Relaxed structures from a DFT study of these cases:
- MoO2Br2 adsorbed on a full inhibitor layer of acetylacetone (enol) (bound by Hacac → C5H7O2* + ½ H2; 3.4 per nm²) on bare TiN(100)
- the reaction MoO2Br2 → MoO2Br* + Br* at a full inhibitor layer of acetylacetone (enol) (bound by Hacac → C5H7O2* + ½ H2; 3.4 per nm²) on bare TiN(100)
- MoO2Br2 adsorbed on a full inhibitor layer of acetylacetone (enol) (bound by Hacac → C5H7O2* + ½ H2; 3.4 per nm²), less one molecule per cell, on bare TiN(100)
- the reaction MoO2Br2 → MoO2Br* + Br* at a full inhibitor layer of acetylacetone (enol) (bound by Hacac → C5H7O2* + ½ H2; 3.4 per nm²), less one molecule per cell, on bare TiN(100)

They can include metastable forms and reference structures, such as a clean host or a free molecule. Learned potentials proposed many of the starting structures, and made any amorphous part.

A slab (Br2C25H35MoN80O12Ti80, net moment 0.8 μB), relaxed in r2SCAN+rVV10 with the first 80 atoms held:
235
Lattice="13.3585 0 0 0 13.3585 0 0 0 27.5" pbc="T T F"
N 0 0 6
N 6.679 0 6
Ti 4.676 0.668 6
Ti 11.355 0.668 6
N 2.672 1.336 6
N 9.351 1.336 6
Ti 0.668 2.004 6
Ti 7.347 2.004 6
N 5.343 2.672 6
N 12.023 2.672 6
Ti 3.34 3.34 6
Ti 10.019 3.34 6
N 1.336 4.008 6
N 8.015 4.008 6
Ti 6.011 4.676 6
Ti 12.691 4.676 6
N 4.008 5.343 6
N 10.687 5.343 6
Ti 2.004 6.011 6
Ti 8.683 6.011 6
N 0 6.679 6
N 6.679 6.679 6
Ti 4.676 7.347 6
Ti 11.355 7.347 6
N 2.672 8.015 6
N 9.351 8.015 6
Ti 0.668 8.683 6
Ti 7.347 8.683 6
N 5.343 9.351 6
N 12.023 9.351 6
Ti 3.34 10.019 6
Ti 10.019 10.019 6
N 1.336 10.687 6
N 8.015 10.687 6
Ti 6.011 11.355 6
Ti 12.691 11.355 6
N 4.008 12.023 6
N 10.687 12.023 6
Ti 2.004 12.691 6
Ti 8.683 12.691 6
Ti 0 0 8.112
Ti 6.679 0 8.112
N 4.676 0.668 8.112
N 11.355 0.668 8.112
Ti 2.672 1.336 8.112
Ti 9.351 1.336 8.112
N 0.668 2.004 8.112
N 7.347 2.004 8.112
Ti 5.343 2.672 8.112
Ti 12.023 2.672 8.112
N 3.34 3.34 8.112
N 10.019 3.34 8.112
Ti 1.336 4.008 8.112
Ti 8.015 4.008 8.112
N 6.011 4.676 8.112
N 12.691 4.676 8.112
Ti 4.008 5.343 8.112
Ti 10.687 5.343 8.112
N 2.004 6.011 8.112
N 8.683 6.011 8.112
Ti 0 6.679 8.112
Ti 6.679 6.679 8.112
N 4.676 7.347 8.112
N 11.355 7.347 8.112
Ti 2.672 8.015 8.112
Ti 9.351 8.015 8.112
N 0.668 8.683 8.112
N 7.347 8.683 8.112
Ti 5.343 9.351 8.112
Ti 12.023 9.351 8.112
N 3.34 10.019 8.112
N 10.019 10.019 8.112
Ti 1.336 10.687 8.112
Ti 8.015 10.687 8.112
N 6.011 11.355 8.112
N 12.691 11.355 8.112
Ti 4.008 12.023 8.112
Ti 10.687 12.023 8.112
N 2.004 12.691 8.112
N 8.683 12.691 8.112
N 0 0.002 10.244
N 6.678 0.005 10.242
Ti 4.64 0.661 10.223
Ti 11.32 0.652 10.225
Ti 0.699 2.005 10.228
Ti 7.377 2.009 10.228
N 5.342 2.674 10.24
N 12.022 2.669 10.24
Ti 3.308 3.335 10.235
Ti 9.991 3.332 10.229
Ti 6.043 4.693 10.218
Ti 12.723 4.683 10.218
N 4.006 5.341 10.245
N 10.688 5.338 10.245
Ti 1.978 6.023 10.229
Ti 8.657 6 10.212
Ti 11.378 7.34 10.225
Ti 4.672 7.35 10.231
N 9.36 8.014 10.238
Ti 0.692 8.674 10.227
Ti 7.344 8.656 10.205
N 12.029 9.349 10.238
N 5.34 9.352 10.237
Ti 3.32 10.03 10.227
Ti 10.026 10.047 10.21
N 8.01 10.689 10.236
Ti 5.99 11.361 10.222
Ti 12.695 11.35 10.231
Ti 2.029 12.682 10.23
Ti 8.712 12.705 10.219
N 2.671 1.334 10.272
N 9.352 1.338 10.27
N 1.336 4.01 10.266
N 8.014 4.006 10.263
N 6.672 6.682 10.256
N 13.357 6.684 10.262
N 2.678 8.015 10.266
N 1.332 10.687 10.266
N 4.01 12.019 10.264
N 10.695 12.021 10.263
Ti 5.338 2.673 12.213
Ti 12.014 2.67 12.212
Ti 4.007 5.355 12.227
Ti 10.682 5.352 12.231
Ti 9.35 8.016 12.217
Ti 5.354 9.346 12.223
Ti 12.017 9.352 12.224
Ti 8.021 10.682 12.211
Ti 13.354 13.347 12.221
Ti 6.679 13.352 12.218
N 4.7 0.675 12.327
N 11.378 0.672 12.33
N 0.651 1.994 12.333
N 7.329 1.992 12.333
N 5.984 4.675 12.305
N 12.662 4.671 12.303
N 2.02 6.008 12.311
N 8.705 6.024 12.311
N 4.682 7.345 12.335
N 0.657 8.685 12.293
N 7.36 8.704 12.326
N 3.358 10.014 12.297
N 10.012 9.997 12.336
N 12.687 11.353 12.332
N 1.988 12.693 12.309
N 8.661 12.68 12.321
Ti 2.671 1.327 12.439
Ti 9.355 1.331 12.442
N 3.353 3.352 12.366
N 10.033 3.354 12.353
Ti 1.338 4 12.41
Ti 8.021 4.006 12.412
Ti 0.01 6.681 12.414
Ti 6.698 6.681 12.41
N 11.335 7.353 12.353
Ti 2.681 8.025 12.434
Ti 1.339 10.683 12.435
N 6.037 11.345 12.351
Ti 4.005 12.018 12.419
Ti 10.68 12.021 12.43
O 7.739 4.119 14.34
O 2.764 1.252 14.424
O 9.474 1.278 14.407
O 1.045 4.112 14.374
O 13.315 6.731 14.384
O 6.753 6.801 14.383
O 2.653 8.08 14.371
O 1.344 10.626 14.367
O 4.037 12.033 14.371
O 10.604 11.986 14.38
H 12.142 2.226 14.862
H 5.491 2.297 14.901
H 0.474 1.801 15.179
H 7.165 1.858 15.243
C 0.072 3.914 15.177
C 6.791 3.97 15.181
C 13.034 2.487 15.454
C 6.376 2.563 15.497
C 12.777 6.296 15.454
C 6.339 6.386 15.508
C 9.8 1.19 15.635
C 3.271 1.265 15.592
C 2.383 8.144 15.611
C 1.39 10.45 15.625
C 10.504 12.142 15.639
C 4.339 12.35 15.563
H 9.8 3.321 15.836
H 3.177 3.39 15.774
C 12.726 4.94 15.809
C 6.152 5.029 15.819
H 5.96 10.985 15.762
H 11.175 7.609 15.916
H 3.556 6.415 16.045
H 13.338 11.999 16.024
H 5.343 8.177 16.101
H 11.571 10.344 16.082
C 4.001 0.211 16.161
H 1.83 6.195 16.242
C 1.853 9.28 16.242
C 10.213 0.002 16.258
C 12.148 7.328 16.334
H 12.783 8.215 16.339
C 5.094 11.315 16.344
C 3.052 2.51 16.408
O 9.181 5.899 16.399
C 2.65 6.901 16.408
H 9.843 10.259 16.378
H 1.644 12.402 16.421
H 12.735 2.35 16.494
C 9.681 2.437 16.464
H 6.077 2.454 16.54
C 6.037 7.444 16.522
H 4.449 10.441 16.481
C 10.72 10.908 16.467
C 0.899 11.6 16.456
H 12.091 4.681 16.649
H 5.583 4.797 16.709
H 6.972 7.969 16.745
H 2.023 2.535 16.776
H 8.685 2.498 16.915
H 4.342 0.359 17.177
H 10.308 0.035 17.336
H 10.397 2.453 17.285
H 3.719 2.56 17.267
H 11.993 6.97 17.35
H 1.758 9.233 17.319
H 5.422 11.672 17.317
H 5.643 7.038 17.451
H 2.73 7.097 17.477
H 10.867 11.127 17.523
H 0.731 11.325 17.496
Mo 9.372 5.763 18.092
O 10.809 4.977 18.578
Br 9.199 8.028 19.052
Br 7.428 4.673 19.158

A slab (Br2C25H35MoN80O12Ti80), relaxed in r2SCAN+rVV10 with the first 80 atoms held:
235
Lattice="13.3585 0 0 0 13.3585 0 0 0 27.5" pbc="T T F"
N 0 0 6
N 6.679 0 6
Ti 4.676 0.668 6
Ti 11.355 0.668 6
N 2.672 1.336 6
N 9.351 1.336 6
Ti 0.668 2.004 6
Ti 7.347 2.004 6
N 5.343 2.672 6
N 12.023 2.672 6
Ti 3.34 3.34 6
Ti 10.019 3.34 6
N 1.336 4.008 6
N 8.015 4.008 6
Ti 6.011 4.676 6
Ti 12.691 4.676 6
N 4.008 5.343 6
N 10.687 5.343 6
Ti 2.004 6.011 6
Ti 8.683 6.011 6
N 0 6.679 6
N 6.679 6.679 6
Ti 4.676 7.347 6
Ti 11.355 7.347 6
N 2.672 8.015 6
N 9.351 8.015 6
Ti 0.668 8.683 6
Ti 7.347 8.683 6
N 5.343 9.351 6
N 12.023 9.351 6
Ti 3.34 10.019 6
Ti 10.019 10.019 6
N 1.336 10.687 6
N 8.015 10.687 6
Ti 6.011 11.355 6
Ti 12.691 11.355 6
N 4.008 12.023 6
N 10.687 12.023 6
Ti 2.004 12.691 6
Ti 8.683 12.691 6
Ti 0 0 8.112
Ti 6.679 0 8.112
N 4.676 0.668 8.112
N 11.355 0.668 8.112
Ti 2.672 1.336 8.112
Ti 9.351 1.336 8.112
N 0.668 2.004 8.112
N 7.347 2.004 8.112
Ti 5.343 2.672 8.112
Ti 12.023 2.672 8.112
N 3.34 3.34 8.112
N 10.019 3.34 8.112
Ti 1.336 4.008 8.112
Ti 8.015 4.008 8.112
N 6.011 4.676 8.112
N 12.691 4.676 8.112
Ti 4.008 5.343 8.112
Ti 10.687 5.343 8.112
N 2.004 6.011 8.112
N 8.683 6.011 8.112
Ti 0 6.679 8.112
Ti 6.679 6.679 8.112
N 4.676 7.347 8.112
N 11.355 7.347 8.112
Ti 2.672 8.015 8.112
Ti 9.351 8.015 8.112
N 0.668 8.683 8.112
N 7.347 8.683 8.112
Ti 5.343 9.351 8.112
Ti 12.023 9.351 8.112
N 3.34 10.019 8.112
N 10.019 10.019 8.112
Ti 1.336 10.687 8.112
Ti 8.015 10.687 8.112
N 6.011 11.355 8.112
N 12.691 11.355 8.112
Ti 4.008 12.023 8.112
Ti 10.687 12.023 8.112
N 2.004 12.691 8.112
N 8.683 12.691 8.112
N 6.677 -0.001 10.242
N 13.356 0.005 10.236
Ti 4.636 0.66 10.224
Ti 11.313 0.658 10.217
Ti 0.707 2.006 10.224
Ti 7.382 1.99 10.226
N 5.345 2.67 10.235
N 12.025 2.671 10.238
Ti 3.314 3.337 10.227
Ti 9.996 3.357 10.22
Ti 6.04 4.687 10.22
Ti 12.696 4.699 10.228
N 4.008 5.341 10.241
N 10.696 5.334 10.237
Ti 1.986 6.015 10.225
Ti 11.341 7.326 10.217
Ti 4.658 7.358 10.231
N 9.361 8.025 10.238
Ti 0.696 8.664 10.233
Ti 7.378 8.669 10.21
N 12.025 9.345 10.244
N 5.344 9.352 10.244
Ti 3.314 10.039 10.226
Ti 9.994 10.024 10.227
Ti 6.012 11.353 10.22
Ti 12.698 11.357 10.223
Ti 2.025 12.682 10.226
Ti 8.709 12.677 10.223
N 2.672 1.334 10.266
N 9.352 1.335 10.268
N 1.329 4.011 10.265
N 8.011 4.011 10.257
Ti 8.7 6.027 10.331
N 6.674 6.686 10.258
N 13.354 6.684 10.268
N 2.676 8.017 10.269
N 1.33 10.686 10.261
N 8.009 10.688 10.264
N 4.012 12.02 10.26
N 10.694 12.013 10.261
Ti 5.328 2.667 12.211
Ti 12.024 2.672 12.204
Ti 4.007 5.347 12.223
Ti 5.341 9.367 12.228
Ti 12.03 9.362 12.218
Ti 6.682 13.348 12.226
Ti 13.353 13.352 12.212
N 4.697 0.673 12.328
N 11.382 0.677 12.316
N 0.652 1.993 12.331
N 10.021 3.321 12.299
Ti 7.994 3.94 12.344
N 5.991 4.669 12.322
N 12.681 4.658 12.297
N 2.019 6.007 12.304
N 8.678 6.007 12.315
N 11.372 7.361 12.286
N 0.656 8.686 12.302
N 7.342 8.694 12.291
N 3.354 10.017 12.301
N 10.028 10.029 12.316
N 5.996 11.357 12.272
N 12.693 11.355 12.317
N 1.99 12.697 12.301
N 8.674 12.69 12.291
Ti 2.671 1.332 12.429
N 7.333 1.993 12.35
N 3.355 3.352 12.357
Ti 1.347 3.993 12.417
Ti 0.013 6.669 12.428
Ti 6.651 6.706 12.376
N 4.681 7.345 12.352
Ti 2.676 8.024 12.439
Ti 1.342 10.687 12.425
Ti 8.007 10.687 12.411
Ti 4.008 12.031 12.423
Ti 10.69 12.017 12.429
Ti 9.369 1.314 12.452
Ti 10.68 5.341 12.498
Ti 9.366 8.026 12.51
O 2.774 1.283 14.402
O 9.49 1.264 14.404
O 1.113 4.091 14.371
O 10.543 5.257 14.389
Mo 8.913 6.177 14.37
O 13.332 6.666 14.386
O 9.414 7.969 14.416
O 2.612 8.082 14.39
O 1.329 10.673 14.357
O 4.039 12.014 14.39
O 10.708 12.03 14.351
O 7.781 4.28 14.491
O 6.808 6.758 14.464
H 5.444 2.325 14.748
H 12.243 2.249 14.894
Br 7.612 10.844 14.909
H 7.155 1.932 15.021
H 0.555 1.772 15.223
C 0.195 3.896 15.244
C 6.709 4.021 15.171
C 6.342 2.583 15.332
C 13.132 2.475 15.504
C 12.834 6.257 15.485
C 6.12 6.372 15.511
C 9.86 1.181 15.627
C 3.271 1.288 15.576
C 2.271 8.152 15.613
C 1.329 10.484 15.613
C 10.615 12.149 15.611
C 4.17 12.297 15.616
H 3.224 3.419 15.719
H 11.31 7.705 15.749
C 5.941 5.025 15.776
H 4.884 8.065 15.781
H 10.121 3.291 15.86
C 12.91 4.923 15.923
H 3.143 6.227 15.944
H 4.718 10.273 16.011
H 11.761 10.4 16.026
H 0.006 12.121 15.971
C 10.318 0.009 16.239
C 3.905 0.203 16.175
C 1.73 9.293 16.226
H 10.03 10.225 16.241
C 12.151 7.288 16.314
C 5.614 7.48 16.349
H 6.064 2.374 16.366
C 9.749 2.439 16.435
C 3.102 2.555 16.374
C 10.871 10.907 16.405
C 0.866 11.645 16.447
H 12.816 2.324 16.537
C 2.478 6.923 16.453
H 12.859 8.103 16.492
C 4.62 11.211 16.548
H 1.663 12.394 16.489
H 5.254 4.735 16.562
H 1.526 6.41 16.611
H 6.462 8.139 16.555
H 8.702 2.665 16.653
H 12.261 4.658 16.748
H 2.088 2.611 16.777
Br 8.944 6.123 16.988
H 5.592 11.467 16.976
H 4.176 0.32 17.218
H 3.797 2.602 17.21
H 10.436 0.043 17.314
H 11.774 6.894 17.253
H 5.175 7.132 17.28
H 1.6 9.237 17.3
H 10.28 2.366 17.383
H 2.874 7.177 17.437
H 3.908 11.097 17.369
H 10.976 11.103 17.471
H 0.608 11.351 17.464
